Relaxed structures: R-3c AlF3(0001) on P-3m1 BaMg2Bi2(0001)

2 cells of AlF3(0001) on 2 of BaMg2Bi2(0001), with [11-20] along [11-20]; the film is strained by +1.4% and +1.4% in the plane and −0.8% along its normal. The learned potential PET-MAD placed the film on the substrate, for up to three pairs of terminations. DFT then relaxed up to 6 Å on each side of the interface, with the rest of the substrate held and the rest of the film rigid, and the same atoms of each slab alone.

The interface (18 Al, 6 Ba, 12 Bi, 54 F and 12 Mg atoms), relaxed in r2SCAN+rVV10:
102
Lattice="4.8605 0 0 0 8.4186 0 0 0 57.6" pbc="T T F"
Mg 2.427 1.406 6.902
Mg 4.857 5.615 6.902
Bi 4.86 2.807 7.455
Bi 2.43 7.017 7.455
Ba 0.003 0.004 9.755
Ba 2.433 4.213 9.755
Bi 2.43 1.403 11.958
Bi 0 5.612 11.958
Mg 0 2.806 12.89
Mg 2.43 7.016 12.89
Mg 2.43 1.403 14.905
Mg 0 5.612 14.905
Bi 0 2.806 15.836
Bi 2.43 7.016 15.836
Ba 0 0 18.021
Ba 2.43 4.209 18.021
Bi 2.43 1.403 20.206
Bi 0 5.612 20.206
Mg 0 2.806 21.138
Mg 2.43 7.016 21.138
Mg 2.43 1.403 23.153
Mg 0 5.612 23.153
Bi 0 2.806 24.085
Bi 2.43 7.016 24.085
Ba 0.002 8.353 26.228
Ba 2.411 4.283 26.306
Bi 2.415 1.239 28.389
Bi 4.764 5.684 28.509
Mg 0.068 2.912 29.026
Mg 2.245 6.358 30.077
Al 2.967 1.608 30.921
F 4.5 2.508 30.904
F 2.356 3.245 31.554
F 3.901 0.254 31.715
F 3.207 5.506 31.678
F 1.07 7.019 31.685
F 1.577 1.021 31.887
Al 0.485 8.299 32.727
Al 2.821 4.317 32.852
F 4.32 3.849 33.635
F 4.84 1.358 33.789
F 4.275 7.251 33.784
F 1.877 3.165 33.886
F 1.842 8.083 33.908
F 2.296 5.576 33.956
Al 0.408 2.755 34.826
Al 2.857 7.024 34.888
F 1.391 1.698 35.904
F 3.816 2.485 35.85
F 0.797 4.193 35.866
F 3.844 5.918 35.897
F 3.338 8.415 35.915
F 1.422 6.716 35.959
Al 2.845 1.392 36.934
Al 0.415 5.601 36.934
F 1.861 0.29 37.964
F 4.295 1.09 37.964
F 2.382 2.794 37.965
F 4.291 4.499 37.964
F 1.865 5.3 37.964
F 4.813 7.004 37.965
Al 2.846 4.198 38.996
Al 0.416 8.407 38.996
F 0.879 1.396 40.025
F 3.827 3.094 40.028
F 1.401 3.895 40.028
F 3.309 5.605 40.025
F 1.396 7.303 40.028
F 3.831 8.104 40.028
Al 0.415 2.795 41.059
Al 2.845 7.005 41.059
F 4.291 1.693 42.089
F 1.865 2.494 42.089
F 4.813 4.197 42.09
F 1.861 5.902 42.089
F 4.295 6.703 42.089
F 2.382 8.407 42.09
Al 2.846 1.392 43.121
Al 0.416 5.601 43.121
F 1.378 1.095 44.14
F 3.324 2.793 44.138
F 3.803 0.287 44.186
F 1.422 4.53 44.18
F 3.839 5.291 44.158
F 0.854 7.016 44.177
Al 0.394 0.014 45.197
Al 2.872 4.175 45.206
F 1.905 3.019 46.183
F 4.321 3.885 46.226
F 1.869 8.163 46.206
F 4.807 1.402 46.252
F 2.474 5.58 46.269
F 4.319 7.264 46.272
Al 2.798 7.052 47.198
Al 0.474 2.849 47.295
F 1.348 1.486 48.309
F 3.845 2.511 48.342
F 3.547 8.36 48.279
F 1.032 4.008 48.361
F 1.798 6.687 48.469
Al 2.869 1.318 49.082
F 2.909 1.263 50.708

The strained slab of R-3c AlF3(0001) alone (18 Al and 54 F atoms), relaxed in r2SCAN+rVV10:
72
Lattice="4.8605 0 0 0 8.4186 0 0 0 34.56" pbc="T T F"
F 2.88 1.507 6.621
Al 2.851 1.456 8.236
F 1.767 4.49 8.865
F 3.83 0.267 8.975
F 1.34 1.3 9.023
F 3.531 2.827 9.036
F 1.049 7.204 8.963
Al 0.465 8.352 10.02
Al 2.783 4.134 10.115
F 4.305 3.923 11.046
F 2.468 5.619 11.04
F 4.8 1.373 11.069
F 1.864 3.029 11.12
F 4.308 7.315 11.087
F 1.896 8.179 11.133
Al 0.385 2.762 12.118
Al 2.862 7.021 12.106
F 3.796 2.49 13.131
F 0.845 4.173 13.146
F 3.837 5.909 13.148
F 1.412 6.666 13.132
F 1.374 1.681 13.169
F 3.318 8.405 13.171
Al 2.839 1.383 14.186
Al 0.409 5.593 14.186
F 1.855 0.281 15.216
F 4.289 1.081 15.216
F 2.376 2.785 15.217
F 4.285 4.49 15.216
F 1.859 5.291 15.216
F 4.806 6.995 15.217
Al 2.84 4.189 16.249
Al 0.41 8.399 16.249
F 0.873 1.387 17.277
F 3.821 3.085 17.28
F 1.394 3.886 17.28
F 3.303 5.596 17.277
F 1.39 7.294 17.28
F 3.825 8.095 17.28
Al 0.409 2.786 18.311
Al 2.839 6.996 18.311
F 4.285 1.684 19.341
F 1.859 2.485 19.341
F 4.806 4.188 19.342
F 1.855 5.894 19.341
F 4.289 6.694 19.341
F 2.376 8.398 19.342
Al 2.84 1.383 20.374
Al 0.41 5.592 20.374
F 3.797 0.278 21.438
F 1.372 1.086 21.392
F 3.318 2.785 21.39
F 1.416 4.521 21.432
F 3.833 5.282 21.41
F 0.848 7.007 21.429
Al 0.388 0.005 22.449
Al 2.866 4.166 22.457
F 1.899 3.01 23.435
F 4.801 1.393 23.504
F 4.315 3.877 23.478
F 2.468 5.571 23.521
F 4.313 7.255 23.523
F 1.863 8.154 23.458
Al 2.792 7.043 24.449
Al 0.468 2.84 24.547
F 3.541 8.351 25.531
F 1.342 1.477 25.561
F 3.838 2.502 25.594
F 1.026 4 25.613
F 1.792 6.678 25.721
Al 2.862 1.309 26.334
F 2.903 1.254 27.959

The interface (18 Al, 6 Ba, 12 Bi, 54 F and 12 Mg atoms), relaxed in r2SCAN+rVV10:
102
Lattice="4.8605 0 0 0 8.4186 0 0 0 56" pbc="T T F"
Mg 2.427 1.406 6.519
Mg 4.857 5.615 6.519
Bi 4.86 2.807 7.071
Bi 2.43 7.017 7.071
Ba 0.003 0.004 9.372
Ba 2.433 4.213 9.372
Bi 2.43 1.403 11.574
Bi 0 5.612 11.574
Mg 0 2.806 12.506
Mg 2.43 7.016 12.506
Mg 2.43 1.403 14.521
Mg 0 5.612 14.521
Bi 0 2.806 15.453
Bi 2.43 7.016 15.453
Ba 0 0 17.638
Ba 2.43 4.209 17.638
Bi 2.43 1.403 19.823
Bi 0 5.612 19.823
Mg 0 2.806 20.754
Mg 2.43 7.016 20.754
Mg 2.43 1.403 22.769
Mg 0 5.612 22.769
Bi 0 2.806 23.701
Bi 2.43 7.016 23.701
Ba 0.014 8.415 25.782
Ba 2.446 4.267 25.956
Bi 2.477 1.416 27.595
Bi 4.731 5.6 28.928
Mg 2.268 7.298 28.941
Mg 0.186 2.49 29.027
F 4.141 1.57 30.535
F 1.47 3.244 30.507
F 2.148 8.355 30.577
Al 0.815 4.581 31.416
Al 3.304 0.589 31.669
F 2.288 5.054 32.368
F 4.732 5.725 32.502
F 2.312 1.672 32.608
F 0.299 3.292 32.639
F 2.965 7.529 32.622
F 4.788 0.709 32.667
Al 3.309 6.048 33.55
Al 0.844 1.898 33.646
F 3.712 4.632 34.578
F 1.872 6.374 34.596
F 4.32 7.108 34.635
F 1.353 0.482 34.66
F 4.252 2.139 34.669
F 1.818 2.986 34.673
Al 3.292 3.267 35.678
Al 0.884 7.469 35.657
F 4.75 0.158 36.699
F 2.841 1.863 36.7
F 4.754 3.567 36.699
F 2.319 4.367 36.699
F 0.411 6.072 36.7
F 2.324 7.776 36.699
Al 3.305 0.459 37.732
Al 0.875 4.668 37.732
F 1.859 0.762 38.763
F 4.285 1.563 38.763
F 1.337 3.261 38.76
F 4.289 4.971 38.763
F 1.855 5.772 38.763
F 3.768 7.47 38.76
Al 0.873 1.861 39.794
Al 3.304 6.071 39.794
F 0.411 0.46 40.825
F 2.324 2.163 40.824
F 4.75 2.964 40.824
F 2.841 4.669 40.825
F 4.754 6.373 40.824
F 2.319 7.173 40.824
Al 3.305 3.265 41.857
Al 0.875 7.474 41.857
F 1.855 0.16 42.888
F 3.768 1.858 42.885
F 1.859 3.568 42.888
F 4.285 4.369 42.888
F 1.337 6.067 42.885
F 4.289 7.777 42.888
Al 3.307 0.449 43.932
Al 0.872 4.677 43.909
F 0.408 3.277 44.922
F 2.309 4.981 44.941
F 4.752 0.772 44.97
F 2.328 1.558 44.979
F 4.774 5.792 44.969
F 2.881 7.456 45.013
Al 0.874 1.921 45.982
Al 3.325 5.978 46.017
F 1.319 0.476 47.025
F 4.355 2.189 47.04
F 1.818 3.02 47.038
F 3.755 4.583 46.965
F 1.885 6.328 47.104
F 4.245 7.108 47.151
Al 0.891 7.485 47.914
Al 3.225 3.015 48.154
F 2.866 1.562 48.903
F 3.493 4.104 49.36
F 0.957 7.474 49.519

The strained slab of R-3c AlF3(0001) alone (18 Al and 54 F atoms), relaxed in r2SCAN+rVV10:
72
Lattice="4.8605 0 0 0 8.4186 0 0 0 33.6" pbc="T T F"
F 0.886 4.664 7.082
F 3.22 7.998 7.276
F 3.827 2.144 7.732
Al 3.409 0.697 8.467
Al 0.861 4.67 8.689
F 2.255 1.558 9.538
F 2.357 5.056 9.465
F 4.72 5.838 9.478
F 4.797 0.699 9.604
F 0.438 3.279 9.597
F 2.838 7.586 9.663
Al 0.885 1.824 10.617
Al 3.292 6.184 10.584
F 4.304 2.187 11.632
F 1.875 2.963 11.631
F 3.745 4.699 11.576
F 1.853 6.366 11.646
F 1.359 0.472 11.681
F 4.319 7.176 11.659
Al 3.318 3.293 12.66
Al 0.893 7.488 12.687
F 4.766 0.177 13.708
F 2.857 1.882 13.709
F 4.77 3.586 13.708
F 2.335 4.386 13.708
F 0.427 6.091 13.709
F 2.34 7.795 13.708
Al 3.321 0.478 14.741
Al 0.89 4.687 14.741
F 1.875 0.781 15.771
F 4.301 1.582 15.772
F 1.353 3.28 15.769
F 4.305 4.99 15.771
F 1.871 5.792 15.772
F 3.784 7.489 15.769
Al 0.889 1.881 16.803
Al 3.32 6.09 16.803
F 0.427 0.479 17.834
F 2.34 2.183 17.833
F 4.766 2.983 17.833
F 2.857 4.688 17.834
F 4.77 6.392 17.833
F 2.335 7.192 17.833
Al 3.321 3.284 18.866
Al 0.89 7.493 18.866
F 1.871 0.179 19.897
F 3.784 1.877 19.894
F 1.875 3.587 19.896
F 4.301 4.388 19.897
F 1.353 6.086 19.894
F 4.305 7.796 19.896
Al 3.322 0.468 20.941
Al 0.887 4.696 20.918
F 0.423 3.296 21.93
F 4.768 0.791 21.979
F 2.344 1.577 21.988
F 2.325 5.001 21.95
F 4.79 5.811 21.978
F 2.897 7.475 22.022
Al 0.889 1.94 22.991
Al 3.341 5.997 23.026
F 1.335 0.495 24.034
F 4.371 2.208 24.049
F 1.834 3.039 24.047
F 3.771 4.603 23.974
F 1.901 6.347 24.113
F 4.261 7.127 24.16
Al 0.907 7.504 24.923
Al 3.241 3.034 25.163
F 2.882 1.581 25.912
F 3.509 4.123 26.369
F 0.973 7.493 26.528
